Relaxed surfaces of GaCu2BS4 (Pna21)

Miller indices refer to the conventional cell with roughly a = 12.4 Å, b = 7.2 Å, c = 5.9 Å. A slab's termination, or an adsorbate's site, needn't be the most stable one. Unless it was free, the lattice is the bulk crystal's, which may come from another functional.

A (110) slab (8 B, 16 Cu, 8 Ga and 32 S atoms), relaxed in r2SCAN:
64
Lattice="5.9186 0 0 0 14.1872 0 0 0 24.925" pbc="T T F"
S 0.509 3.449 6.895
S 1.161 7.116 7.246
S 0.608 13.866 7.303
S 0.628 10.81 7.427
Cu 2.535 3.693 7.674
Cu 2.735 14.155 7.812
B 2.865 7.105 7.86
Cu 2.756 10.573 7.893
S 3.731 5.509 8.126
Ga 0.061 1.734 8.227
Cu 0.127 5.254 8.236
S 3.737 8.666 8.224
S 3.968 12.36 8.337
Ga 0.155 8.812 8.409
B 0.037 12.393 8.399
S 3.628 1.879 8.524
S 0.637 12.425 10.242
S 1.026 1.849 10.33
B 2.967 1.833 10.33
Ga 2.998 5.308 10.358
Ga 2.93 12.558 10.384
S 0.699 5.462 10.488
Cu 3.003 8.839 10.493
S 0.735 8.662 10.616
S 3.643 0.311 11.338
S 3.642 3.371 11.344
Cu 5.901 0.124 11.379
Cu 5.888 3.518 11.423
B 0.07 7.018 11.421
S 4.03 7.028 11.446
Cu 5.903 10.643 11.476
S 3.654 10.738 11.646
S 0.695 7.084 13.279
Cu 2.944 7.179 13.449
Cu 2.929 0.117 13.502
Cu 2.941 3.51 13.546
S 1.071 10.794 13.479
B 3.029 10.803 13.504
S 0.683 0.264 13.581
S 0.684 3.324 13.587
S 3.694 9.16 14.309
Cu 0.044 8.982 14.432
S 3.659 12.36 14.438
Ga 5.89 5.264 14.541
B 0.007 1.802 14.595
S 3.985 1.785 14.595
Ga 0.039 12.513 14.567
S 3.597 5.396 14.683
S 0.669 1.756 16.401
B 2.996 5.429 16.526
Ga 3.114 9.009 16.516
S 1.009 5.461 16.588
Ga 3.021 1.901 16.698
S 0.778 9.156 16.701
Cu 3.087 12.567 16.689
S 0.771 12.313 16.799
Cu 5.715 7.248 17.032
Cu 5.694 3.666 17.113
B 5.824 10.717 17.065
Cu 5.494 14.128 17.251
S 3.588 7.011 17.498
S 3.567 3.955 17.622
S 4.121 10.706 17.68
S 3.469 0.185 18.03

A (100) slab (4 B, 8 Cu, 4 Ga and 16 S atoms), relaxed in r2SCAN:
32
Lattice="5.9186 0 0 0 7.1806 0 0 0 24.912" pbc="T T F"
S 3.481 1.695 6.907
S 4.036 5.343 7.495
Cu 5.539 1.648 7.73
B 5.754 5.253 8.031
Ga 3.075 3.391 8.22
S 0.698 3.638 8.164
Cu 2.992 0.007 8.326
S 0.707 6.883 8.354
Cu 0.003 3.553 10.36
S 3.657 0.158 10.516
S 3.66 3.39 10.489
Ga 0.033 7.166 10.572
S 1.081 1.827 11.358
B 3.041 1.773 11.373
Cu 2.983 5.363 11.519
S 0.721 5.303 11.697
S 3.68 1.877 13.216
Cu 0.023 1.818 13.393
B 0.081 5.407 13.539
S 4.04 5.354 13.554
Ga 2.992 0.015 14.34
S 0.701 3.791 14.423
S 0.697 7.023 14.396
Cu 2.962 3.627 14.552
S 3.666 0.298 16.558
Cu 0.033 7.174 16.586
S 3.658 3.543 16.748
Ga 0.115 3.79 16.692
B 2.795 1.927 16.881
Cu 2.58 5.532 17.182
S 1.077 1.837 17.417
S 0.522 5.485 18.006

A (010) slab (8 B, 16 Cu, 8 Ga and 32 S atoms), relaxed in r2SCAN with the first 32 atoms held:
64
Lattice="5.9186 0 0 0 12.2358 0 0 0 26.9966" pbc="T T F"
S 1.027 1.113 10.711
B 2.979 1.09 10.673
Cu 5.904 5.189 10.702
S 3.638 5.386 10.66
S 1.027 7.23 10.751
B 2.979 7.208 10.789
Cu 5.904 11.307 10.76
S 3.638 11.504 10.801
S 3.618 1.957 12.306
S 3.614 8.09 12.382
Cu 5.862 1.993 12.496
Ga 2.951 4.161 12.463
Ga 5.911 8.075 12.589
Cu 2.902 10.242 12.556
S 0.654 4.146 12.669
S 0.659 10.279 12.746
S 0.679 0.732 14.251
Cu 2.945 0.929 14.292
B 0.019 5.028 14.263
S 3.987 5.005 14.301
Cu 2.945 7.047 14.35
S 3.987 11.123 14.341
S 0.679 6.85 14.391
B 0.019 11.146 14.379
S 0.659 4.161 15.896
S 0.654 10.264 15.972
Ga 5.911 1.957 16.053
Cu 2.902 4.124 16.086
Cu 5.862 8.111 16.146
Ga 2.951 10.278 16.179
S 3.614 1.972 16.26
S 3.618 8.075 16.336
S 4.039 4.918 6.912
S 0.632 6.833 6.987
S 0.627 0.704 7.073
S 4.056 11.068 7.129
B 5.679 5.344 7.492
Cu 2.784 0.622 7.571
Cu 2.748 6.605 7.591
B 5.77 11.405 7.703
S 0.689 4.212 8.726
Cu 2.957 4.211 8.773
Cu 5.876 7.976 8.839
S 0.653 10.183 8.804
Ga 5.909 2.053 8.885
Ga 2.985 10.234 8.995
S 3.606 2.02 9.106
S 3.623 8.031 9.149
S 1.021 1.099 17.919
B 3.005 1.109 17.867
S 3.644 5.403 17.886
S 1.002 7.154 17.948
Cu 0.018 5.05 18.01
B 2.959 7.238 17.973
Cu 0.062 11.204 18.029
S 3.658 11.517 17.999
Cu 5.83 2.591 19.152
Ga 2.505 3.962 19.223
Ga 5.748 8.638 19.185
S 3.654 2.024 19.431
Cu 2.579 10.128 19.361
S 3.585 8.11 19.546
S 0.549 10.434 20.139
S 0.621 4.403 20.173

A (120) slab (12 B, 24 Cu, 12 Ga and 48 S atoms), relaxed in r2SCAN with the first 36 atoms held:
96
Lattice="5.9186 0 0 0 25.5034 0 0 0 24.3519" pbc="T T F"
S 3.614 13.673 10.392
S 1.027 19.19 10.515
Cu 2.945 6.264 10.575
B 2.979 19.179 10.558
S 0.679 6.087 10.67
S 3.638 17.395 10.948
Cu 5.904 17.217 11.043
B 0.019 4.303 11.06
S 3.987 4.292 11.103
S 0.654 9.808 11.226
Ga 2.951 9.88 11.42
Cu 2.902 22.588 11.399
S 0.659 22.677 11.571
S 3.614 20.474 11.839
Cu 5.862 7.792 11.999
Ga 5.911 20.518 12.041
Cu 2.945 0.378 12.242
S 3.618 7.81 12.192
S 1.027 13.308 12.199
B 2.979 13.276 12.169
S 0.679 0.177 12.258
Cu 5.904 11.363 12.821
S 3.638 11.564 12.805
S 0.659 3.931 12.871
S 3.987 23.936 12.864
B 0.019 23.969 12.894
Ga 2.951 16.726 13.023
Cu 2.902 3.949 13.064
S 0.654 16.771 13.225
S 3.618 14.567 13.492
Ga 5.911 1.861 13.643
Cu 5.862 14.656 13.664
S 3.614 1.932 13.837
S 1.027 7.449 13.96
B 2.979 7.438 14.003
Cu 2.945 20.027 14.02
S 1.1 5.378 6.999
S 0.613 17.8 7.108
S 3.581 3.518 7.466
S 4.023 15.927 7.509
B 2.813 5.163 7.607
S 0.552 21.63 7.586
Cu 2.74 17.748 7.707
Cu 5.732 3.788 7.936
B 5.671 16.484 7.954
S 0.607 8.915 8.096
S 3.679 6.611 8.315
Cu 5.892 19.591 8.425
Cu 2.728 8.548 8.491
Ga 2.466 21.512 8.527
Ga 0.094 6.752 8.562
S 1.099 25.06 8.586
S 0.583 11.905 8.706
S 3.635 19.56 8.773
Cu 2.714 12.015 9.24
B 2.727 24.871 9.232
Cu 0.109 23.054 9.334
S 3.713 23.31 9.269
B 0.021 10.216 9.426
S 3.955 10.157 9.372
S 0.678 15.688 9.439
Cu 2.949 15.711 9.488
Ga 2.954 2.845 9.635
S 0.655 2.968 9.829
S 3.686 0.745 10.093
Cu 0.024 0.767 10.149
Ga 5.918 13.631 10.139
S 0.682 19.838 14.147
S 3.633 5.673 14.424
B 0.046 18.054 14.528
Cu 0.022 5.412 14.607
S 3.977 18.054 14.594
S 0.659 23.516 14.647
Ga 5.674 9.121 14.724
Cu 3.018 10.873 14.901
Ga 3.014 23.522 14.937
S 0.775 11.07 15.009
Cu 5.511 21.547 15.05
S 3.585 8.699 15.311
B 3.026 1.508 15.635
S 1.018 1.598 15.699
B 5.657 12.437 15.803
S 0.705 13.997 15.799
Cu 3.04 14.241 15.786
S 3.449 21.524 15.758
Cu 5.712 25.226 15.778
Ga 2.492 4.643 16.136
Cu 2.895 16.937 16.183
S 0.71 17.61 16.287
S 3.573 25.322 16.329
Cu 5.843 3.401 16.42
S 4.024 12.208 16.402
Ga 5.363 15.781 16.607
S 3.672 2.878 16.86
S 0.625 5.443 16.863
S 3.538 15.487 17.709
